Relaxed structures from a DFT study of Hf(HN(CH3)2)(N(CH3)2)3(NH) adsorbed on Hf/N-terminated HfN(100)

They can include metastable forms and reference structures, such as a clean host or a free molecule. Learned potentials proposed many of the starting structures, and made any amorphous part.

A slab (C8H26Hf61N65), relaxed in rev-vdW-DF2 with the first 60 atoms held:
160
Lattice="13.205 0 0 -6.2141 11.6514 0 0 0 27.5" pbc="T T F"
N 0.01 0 6
Hf 8.166 0.388 6
N 3.117 0.777 6
Hf 11.273 1.165 6
N 6.224 1.554 6
Hf 1.175 1.942 6
N 9.331 2.33 6
Hf 4.282 2.719 6
N -0.767 3.107 6
Hf 7.389 3.495 6
N 2.34 3.884 6
Hf 10.496 4.272 6
N 5.447 4.661 6
Hf 0.398 5.049 6
N 8.554 5.437 6
Hf 3.505 5.826 6
N -1.544 6.214 6
Hf 6.613 6.603 6
N 1.563 6.991 6
Hf -3.485 7.379 6
N 4.671 7.768 6
Hf -0.378 8.156 6
N 7.778 8.544 6
Hf 2.729 8.933 6
N -2.32 9.321 6
Hf 5.836 9.71 6
N 0.787 10.098 6
Hf -4.262 10.486 6
N 3.894 10.875 6
Hf -1.155 11.263 6
Hf 0.01 0 8.265
N 8.166 0.388 8.265
Hf 3.117 0.777 8.265
N 11.273 1.165 8.265
Hf 6.224 1.554 8.265
N 1.175 1.942 8.265
Hf 9.331 2.33 8.265
N 4.282 2.719 8.265
Hf -0.767 3.107 8.265
N 7.389 3.495 8.265
Hf 2.34 3.884 8.265
N 10.496 4.272 8.265
Hf 5.447 4.661 8.265
N 0.398 5.049 8.265
Hf 8.554 5.437 8.265
N 3.505 5.826 8.265
Hf -1.544 6.214 8.265
N 6.613 6.603 8.265
Hf 1.563 6.991 8.265
N -3.485 7.379 8.265
Hf 4.671 7.768 8.265
N -0.378 8.156 8.265
Hf 7.778 8.544 8.265
N 2.729 8.933 8.265
Hf -2.32 9.321 8.265
N 5.836 9.71 8.265
Hf 0.787 10.098 8.265
N -4.262 10.486 8.265
Hf 3.894 10.875 8.265
N -1.155 11.263 8.265
Hf 8.154 0.367 10.532
Hf 11.275 1.164 10.522
Hf 1.172 1.941 10.529
Hf 4.286 2.718 10.529
Hf 7.388 3.497 10.523
Hf 10.508 4.294 10.529
Hf 0.393 5.082 10.521
Hf 3.484 5.838 10.531
Hf 6.614 6.597 10.526
Hf -3.455 7.388 10.537
Hf 2.698 8.921 10.519
Hf 5.833 9.712 10.527
Hf -4.244 10.474 10.533
Hf -1.148 11.232 10.529
N 3.123 0.772 10.557
N 6.222 1.543 10.56
N 9.332 2.331 10.571
N -0.765 3.119 10.567
N 2.334 3.89 10.572
N 5.439 4.665 10.568
N 8.562 5.444 10.559
N -1.538 6.217 10.564
N 1.563 6.991 10.579
N 4.663 7.769 10.572
N 7.784 8.542 10.568
N -2.318 9.321 10.57
N 0.786 10.092 10.562
N 3.884 10.866 10.567
N -6.198 11.646 10.563
Hf -0.378 8.155 10.688
Hf 0.008 0 12.711
Hf 3.111 0.79 12.702
Hf 6.224 1.572 12.702
Hf 9.331 2.33 12.708
Hf -0.762 3.085 12.711
Hf 2.347 3.867 12.71
Hf 5.449 4.658 12.718
Hf 8.536 5.431 12.702
Hf 4.686 7.769 12.71
Hf 7.761 8.539 12.713
Hf 3.913 10.882 12.71
N 8.181 0.408 12.827
N 10.486 4.249 12.817
N 0.404 5.022 12.771
N 3.519 5.816 12.841
N -3.514 7.373 12.835
N 2.756 8.941 12.771
N -4.29 10.5 12.821
N -1.154 11.287 12.802
N 11.27 1.166 12.856
N 1.175 1.941 12.866
N 4.285 2.719 12.865
N 7.393 3.494 12.857
Hf -1.567 6.176 12.86
N 6.609 6.6 12.861
Hf -2.367 9.349 12.864
N 5.832 9.708 12.862
Hf 0.812 10.133 12.854
Hf 1.591 6.971 12.956
N -0.385 8.162 12.95
H 4.137 0.007 15.019
N 1.342 7.138 15.057
Hf -0.385 8.182 15.103
N -1.518 6 15.179
H 9.54 6.136 15.18
N -2.431 9.558 15.209
N 0.943 10.101 15.206
H 5.809 0.094 15.309
H -0.963 3.934 15.31
H 0.404 5.114 15.392
H 2.73 8.959 15.356
H 2.971 10.747 15.411
H -3.766 11.203 15.394
H 7.526 0.525 15.499
H 10.192 4.529 15.546
H -4.522 9.164 15.465
H -3.451 7.753 15.625
C -2.7 10.953 15.585
C -0.634 4.939 15.687
C -2.842 5.613 15.694
H 2.065 6.831 15.714
C 2.307 9.899 15.719
C 0.543 11.413 15.737
C -3.525 8.815 15.835
H -2.522 11.157 16.663
H -0.694 4.851 16.795
H -2.956 5.806 16.786
H 2.327 9.902 16.831
H 0.435 11.408 16.842
H -3.558 8.955 16.939
N -0.539 7.942 17.538
H -1.354 7.318 17.595
H 0.784 6.291 17.651
H -1.71 9.677 17.851
H 1.5 7.867 18.06
C 0.603 7.241 18.163
H 0.017 9.842 18.247
C -0.849 9.169 18.297
H 0.42 7.056 19.237
H -1.061 8.949 19.359

A slab (C8H26Hf61N65), relaxed in rev-vdW-DF2 with the first 60 atoms held:
160
Lattice="13.205 0 0 -6.2141 11.6514 0 0 0 27.5" pbc="T T F"
N 0.01 0 6
Hf 8.166 0.388 6
N 3.117 0.777 6
Hf 11.273 1.165 6
N 6.224 1.554 6
Hf 1.175 1.942 6
N 9.331 2.33 6
Hf 4.282 2.719 6
N -0.767 3.107 6
Hf 7.389 3.495 6
N 2.34 3.884 6
Hf 10.496 4.272 6
N 5.447 4.661 6
Hf 0.398 5.049 6
N 8.554 5.437 6
Hf 3.505 5.826 6
N -1.544 6.214 6
Hf 6.613 6.603 6
N 1.563 6.991 6
Hf -3.485 7.379 6
N 4.671 7.768 6
Hf -0.378 8.156 6
N 7.778 8.544 6
Hf 2.729 8.933 6
N -2.32 9.321 6
Hf 5.836 9.71 6
N 0.787 10.098 6
Hf -4.262 10.486 6
N 3.894 10.875 6
Hf -1.155 11.263 6
Hf 0.01 0 8.265
N 8.166 0.388 8.265
Hf 3.117 0.777 8.265
N 11.273 1.165 8.265
Hf 6.224 1.554 8.265
N 1.175 1.942 8.265
Hf 9.331 2.33 8.265
N 4.282 2.719 8.265
Hf -0.767 3.107 8.265
N 7.389 3.495 8.265
Hf 2.34 3.884 8.265
N 10.496 4.272 8.265
Hf 5.447 4.661 8.265
N 0.398 5.049 8.265
Hf 8.554 5.437 8.265
N 3.505 5.826 8.265
Hf -1.544 6.214 8.265
N 6.613 6.603 8.265
Hf 1.563 6.991 8.265
N -3.485 7.379 8.265
Hf 4.671 7.768 8.265
N -0.378 8.156 8.265
Hf 7.778 8.544 8.265
N 2.729 8.933 8.265
Hf -2.32 9.321 8.265
N 5.836 9.71 8.265
Hf 0.787 10.098 8.265
N -4.262 10.486 8.265
Hf 3.894 10.875 8.265
N -1.155 11.263 8.265
Hf 8.191 0.387 10.53
Hf 1.141 1.931 10.518
Hf 4.277 2.724 10.527
Hf 7.394 3.494 10.526
Hf 10.507 4.253 10.531
Hf 0.383 5.029 10.532
Hf 3.505 5.826 10.527
Hf 6.606 6.605 10.528
Hf -3.481 7.379 10.526
Hf -0.38 8.156 10.526
Hf 2.74 8.955 10.534
Hf 5.828 9.744 10.522
Hf -4.284 10.498 10.526
Hf -1.153 11.257 10.524
N 3.108 0.779 10.571
N 6.227 1.551 10.56
N 9.34 2.327 10.575
N -0.768 3.101 10.561
N 2.327 3.877 10.567
N 5.449 4.661 10.565
N 8.557 5.435 10.567
N -1.543 6.208 10.562
N 1.563 6.991 10.573
N 4.671 7.782 10.568
N 7.771 8.551 10.574
N -2.329 9.325 10.571
N 0.793 10.1 10.562
N 3.898 10.877 10.563
N -6.2 11.649 10.571
Hf 11.283 1.158 10.694
Hf 3.134 0.781 12.705
Hf 6.202 1.55 12.7
Hf 2.351 3.891 12.713
Hf 5.442 4.663 12.717
Hf 8.55 5.453 12.712
Hf -1.551 6.223 12.713
Hf 1.56 6.993 12.711
Hf 4.669 7.754 12.712
Hf 7.782 8.527 12.71
Hf -2.317 9.319 12.717
Hf 0.773 10.098 12.71
N 8.137 0.389 12.823
N 1.201 1.952 12.759
Hf 9.277 2.36 12.758
N 7.368 3.508 12.82
N 10.481 4.295 12.832
N 0.405 5.065 12.816
N 2.718 8.919 12.826
N 5.838 9.683 12.773
N -4.241 10.474 12.826
N 4.275 2.719 12.863
Hf -0.762 3.132 12.857
N 3.5 5.829 12.859
N 6.608 6.606 12.862
N -3.487 7.382 12.862
N -0.377 8.154 12.858
Hf 3.873 10.861 12.861
N -1.16 11.262 12.859
N 11.268 1.17 13.027
Hf -6.165 11.627 12.96
H 8.36 1.933 14.874
N 13.119 0.094 15.04
Hf 11.349 1.126 15.237
N -0.607 3.134 15.173
H 1.365 3.987 15.19
N 3.909 10.774 15.19
H 1.276 2.184 15.331
H -0.702 5.271 15.287
H 4.074 8.638 15.283
H 5.632 9.555 15.348
H -2.28 4.413 15.45
H 1.996 9.831 15.354
H 1.966 11.622 15.411
H 8.454 3.62 15.518
C 0.788 3.123 15.618
H -5.539 11.426 15.646
C -1.212 4.366 15.699
C 4.582 9.56 15.666
C 2.537 10.739 15.716
C 8.576 2.54 15.784
N 9.859 2.224 16.343
H 7.724 2.298 16.467
H 0.865 3.252 16.717
H -1.104 4.434 16.799
H 4.534 9.468 16.773
H 2.514 10.681 16.822
H 6.033 11.122 17.126
H 0.754 1.019 17.477
H 9.77 3.985 17.532
N 11.962 0.342 17.59
C 9.967 2.894 17.619
H 10.973 2.782 18.048
H 3.805 11.357 18.131
C -0.037 0.9 18.225
H 9.229 2.508 18.358
C 10.954 0.009 18.612
H -0.269 1.888 18.647
H 0.332 0.255 19.044
H 10.748 0.894 19.225
H 5.091 10.854 19.28
